Relaxed surfaces of HgZnSe2 (R3m)

Miller indices refer to the conventional cell with roughly a = 4.3 Å, c = 20.9 Å. A slab's termination, or an adsorbate's site, needn't be the most stable one. Unless it was free, the lattice is the bulk crystal's, which may come from another functional.

A (11-20) slab (4 Hg, 8 Se and 4 Zn atoms), relaxed in RPBE with the first 8 atoms held:
16
Lattice="7.433 0 0 2.4777 7.0511 0 0 0 20.5772" pbc="T T F"
Hg 3.717 0.008 9.216
Se 3.717 2.721 9.216
Zn 1.239 3.473 9.216
Se 8.672 5.977 9.216
Hg 7.433 0.008 11.361
Se 7.433 2.721 11.361
Zn 4.955 3.473 11.361
Se 4.955 5.977 11.361
Se 5.15 6.045 6.829
Se 7.504 2.785 7.116
Hg 0.431 0.187 7.477
Zn 5.321 3.766 7.661
Zn 1.605 3.766 12.916
Hg 4.147 0.187 13.101
Se 3.788 2.785 13.461
Se 8.866 6.045 13.748

A (11-20) slab with H added as an adsorbate (1 H, 4 Hg, 8 Se and 4 Zn atoms, net moment 0.8 μB), relaxed in RPBE with the first 8 atoms held:
17
Lattice="7.433 0 0 2.4777 7.0511 0 0 0 20.5772" pbc="T T F"
Se 5.15 6.045 5.579
Se 7.504 2.785 5.866
Hg 0.431 0.187 6.227
Zn 5.321 3.766 6.411
Hg 3.717 0.008 7.966
Se 3.717 2.721 7.966
Zn 1.239 3.473 7.966
Se 8.672 5.977 7.966
Zn 4.983 3.566 10.012
Se 7.427 2.775 10.104
Se 4.823 6.071 10.2
Hg 9.424 6.936 10.614
Zn 1.414 3.683 11.898
Se 3.637 2.544 11.966
Hg 6.563 6.002 12.026
H 4.195 3.394 13.043
Se 8.394 5.335 13.577

A (11-20) slab with H added as an adsorbate (1 H, 4 Hg, 8 Se and 4 Zn atoms), relaxed in RPBE with the first 8 atoms held:
17
Lattice="7.433 0 0 2.4777 7.0511 0 0 0 20.5772" pbc="T T F"
Se 5.15 6.045 5.579
Se 7.504 2.785 5.866
Hg 0.431 0.187 6.227
Zn 5.321 3.766 6.411
Hg 3.717 0.008 7.966
Se 3.717 2.721 7.966
Zn 1.239 3.473 7.966
Se 8.672 5.977 7.966
Se 4.795 5.914 9.998
Se 7.31 2.612 10.055
Zn 4.835 3.362 10.209
Hg 9.519 6.884 10.42
H 5.578 6.293 11.204
Zn 1.371 3.599 11.669
Se 3.638 3.028 12.36
Se 8.971 5.765 12.761
Hg 4.498 0.547 13.043

A (11-20) slab (4 Hg, 8 Se and 4 Zn atoms), relaxed in RPBE with the first 8 atoms held:
16
Lattice="7.433 0 0 2.4777 7.0511 0 0 0 20.5772" pbc="T T F"
Se 5.15 6.045 5.579
Se 7.504 2.785 5.866
Hg 0.431 0.187 6.227
Zn 5.321 3.766 6.411
Hg 3.717 0.008 7.966
Se 3.717 2.721 7.966
Zn 1.239 3.473 7.966
Se 8.672 5.977 7.966
Se 7.395 2.641 10.058
Zn 4.928 3.465 10.145
Se 4.965 5.989 10.15
Hg 9.834 6.895 10.313
Zn 1.501 3.685 11.652
Hg 4.1 0.203 11.922
Se 3.732 2.795 12.238
Se 8.76 5.941 12.61
